Relaxed surfaces of In3AsS2 (Immm)

Miller indices refer to the conventional cell with roughly a = 4.0 Å, b = 5.7 Å, c = 12.2 Å. A slab's termination, or an adsorbate's site, needn't be the most stable one. Unless it was free, the lattice is the bulk crystal's, which may come from another functional.

A (011) slab with H added as an adsorbate (4 As, 1 H, 12 In and 8 S atoms), relaxed in RPBE with the first 17 atoms held:
25
Lattice="7.11 0 0 -2.3074 7.7653 0 0 0 24.7889" pbc="T T F"
In 4.531 7.695 5.771
S 4.554 1.267 6.942
S 3.348 5.315 6.91
In 2.45 2.849 7.834
In 1.346 6.737 7.907
As 1.197 0.323 8.616
As 0.051 4.277 8.645
In 5.921 1.787 9.226
In 4.732 5.613 9.215
S 3.652 3.222 10.209
S 2.503 7.061 10.265
In 1.239 4.618 11.107
In 2.282 0.654 11.182
S -1.289 5.977 12.024
S -0.131 2.05 12.08
In 4.71 3.485 13.063
In 3.593 7.424 13.073
As 3.489 0.959 13.624
As 2.376 5.013 13.857
In -0.127 6.31 14.387
In 1.157 2.439 14.531
S -1.136 4.058 15.406
S -2.186 7.663 15.433
In 3.887 5.394 16.156
H 3.301 5.217 17.789

A (011) slab with H added as an adsorbate (4 As, 1 H, 12 In and 8 S atoms), relaxed in RPBE with the first 17 atoms held:
25
Lattice="7.11 0 0 -2.3074 7.7653 0 0 0 24.7889" pbc="T T F"
In 4.531 7.695 5.771
S 4.554 1.267 6.942
S 3.348 5.315 6.91
In 2.45 2.849 7.834
In 1.346 6.737 7.907
As 1.197 0.323 8.616
As 0.051 4.277 8.645
In 5.921 1.787 9.226
In 4.732 5.613 9.215
S 3.652 3.222 10.209
S 2.503 7.061 10.265
In 1.239 4.618 11.107
In 2.282 0.654 11.182
S -1.289 5.977 12.024
S -0.131 2.05 12.08
In 4.71 3.485 13.063
In 3.593 7.424 13.073
As 3.462 1.01 13.585
As 2.332 4.998 13.593
In -0.176 6.298 14.39
In 1.055 2.321 14.734
S -1.068 3.957 15.315
S -2.203 7.719 15.333
H 2.042 2.868 16.208
In 3.425 4.674 16.51

A (011) slab with OH added as an adsorbate (4 As, 1 H, 12 In, 1 O and 8 S atoms), relaxed in RPBE with the first 17 atoms held:
26
Lattice="7.11 0 0 -2.3074 7.7653 0 0 0 24.7889" pbc="T T F"
In 4.531 7.695 5.771
S 4.554 1.267 6.942
S 3.348 5.315 6.91
In 2.45 2.849 7.834
In 1.346 6.737 7.907
As 1.197 0.323 8.616
As 0.051 4.277 8.645
In 5.921 1.787 9.226
In 4.732 5.613 9.215
S 3.652 3.222 10.209
S 2.503 7.061 10.265
In 1.239 4.618 11.107
In 2.282 0.654 11.182
S -1.289 5.977 12.024
S -0.131 2.05 12.08
In 4.71 3.485 13.063
In 3.593 7.424 13.073
As 3.47 1.004 13.583
As 2.303 4.925 13.612
In -0.173 6.3 14.389
In 1.084 2.397 14.659
S 0.163 0.015 15.321
S -1.034 3.957 15.294
O 2.183 2.851 16.512
In 3.566 4.689 16.867
H 2.216 2.087 17.112

A (011) slab (4 As, 12 In and 8 S atoms), relaxed in RPBE with the first 17 atoms held:
24
Lattice="7.11 0 0 -2.3074 7.7653 0 0 0 24.7889" pbc="T T F"
In 4.531 7.695 5.771
S 4.554 1.267 6.942
S 3.348 5.315 6.91
In 2.45 2.849 7.834
In 1.346 6.737 7.907
As 1.197 0.323 8.616
As 0.051 4.277 8.645
In 5.921 1.787 9.226
In 4.732 5.613 9.215
S 3.652 3.222 10.209
S 2.503 7.061 10.265
In 1.239 4.618 11.107
In 2.282 0.654 11.182
S -1.289 5.977 12.024
S -0.131 2.05 12.08
In 4.71 3.485 13.063
In 3.593 7.424 13.073
As 3.477 0.993 13.638
As 2.324 4.953 13.664
In -0.135 6.297 14.386
In 1.076 2.426 14.466
S -1.041 4.005 15.349
S -2.143 7.717 15.375
In 3.786 5.345 16.526
